Relaxed structures: Ti2W3

Films of Ti2W3 with (0001) faces were cut to different thicknesses. Each has the bulk's composition, and bare surfaces. Indices refer to the conventional cell of the ordered crystal (R-3m). On the cubic axes of the simpler crystal in which Ti and W aren't told apart, (0001) is of the type {111}. The in-plane lattice was held at the bulk's, and all atoms relaxed.

The (0001) surface of Ti2W3 (R-3m), 4.6 Å film, relaxed in r2SCAN (VASP):
5
Lattice="4.493 0 0 -2.2465 3.8911 0 0 0 16.5621" pbc="T T F"
Ti 0 0 6.628
W 0 2.594 7.526
W 2.247 1.297 8.281
W 0 0 9.036
Ti 0 2.594 9.934

The (0001) surface of Ti2W3 (R-3m), 4.6 Å film, relaxed in PBEsol (VASP):
5
Lattice="4.4503 0 0 -2.2251 3.8541 0 0 0 16.5621" pbc="T T F"
Ti 0 0 6.633
W 0 2.569 7.518
W 2.225 1.285 8.281
W 0 0 9.044
Ti 0 2.569 9.929

The (0001) surface of Ti2W3 (R-3m), 9.1 Å film, relaxed in r2SCAN (VASP):
10
Lattice="4.493 0 0 -2.2465 3.8911 0 0 0 21.1137" pbc="T T F"
Ti 0 0 6.6
W 0 2.594 7.48
W 2.247 1.297 8.227
W 0 0 9.228
Ti 0 2.594 10.052
Ti 2.247 1.297 11.062
W 0 0 11.885
W 0 2.594 12.886
W 2.247 1.297 13.634
Ti 0 0 14.514

The (0001) surface of Ti2W3 (R-3m), 9.1 Å film, relaxed in PBEsol (VASP):
10
Lattice="4.4503 0 0 -2.2251 3.8541 0 0 0 21.1137" pbc="T T F"
Ti 0 0 6.623
W 0 2.569 7.491
W 2.225 1.285 8.245
W 0 0 9.235
Ti 0 2.569 10.062
Ti 2.225 1.285 11.051
W 0 0 11.879
W 0 2.569 12.869
W 2.225 1.285 13.622
Ti 0 0 14.491

The (0001) surface of Ti2W3 (R-3m), 13.7 Å film, relaxed in r2SCAN (VASP):
15
Lattice="4.493 0 0 -2.2465 3.8911 0 0 0 25.6653" pbc="T T F"
Ti 0 0 6.584
W 0 2.594 7.465
W 2.247 1.297 8.218
W 0 0 9.222
Ti 0 2.594 10.035
Ti 2.247 1.297 11.052
W 0 0 11.877
W 0 2.594 12.833
W 2.247 1.297 13.788
Ti 0 0 14.613
Ti 0 2.594 15.63
W 2.247 1.297 16.443
W 0 0 17.448
W 0 2.594 18.2
Ti 2.247 1.297 19.081

The (0001) surface of Ti2W3 (R-3m), 13.7 Å film, relaxed in PBEsol (VASP):
15
Lattice="4.4503 0 0 -2.2251 3.8541 0 0 0 25.6653" pbc="T T F"
Ti 0 0 6.627
W 0 2.569 7.493
W 2.225 1.285 8.25
W 0 0 9.241
Ti 0 2.569 10.059
Ti 2.225 1.285 11.055
W 0 0 11.887
W 0 2.569 12.833
W 2.225 1.285 13.779
Ti 0 0 14.611
Ti 0 2.569 15.606
W 2.225 1.285 16.424
W 0 0 17.415
W 0 2.569 18.172
Ti 2.225 1.285 19.038
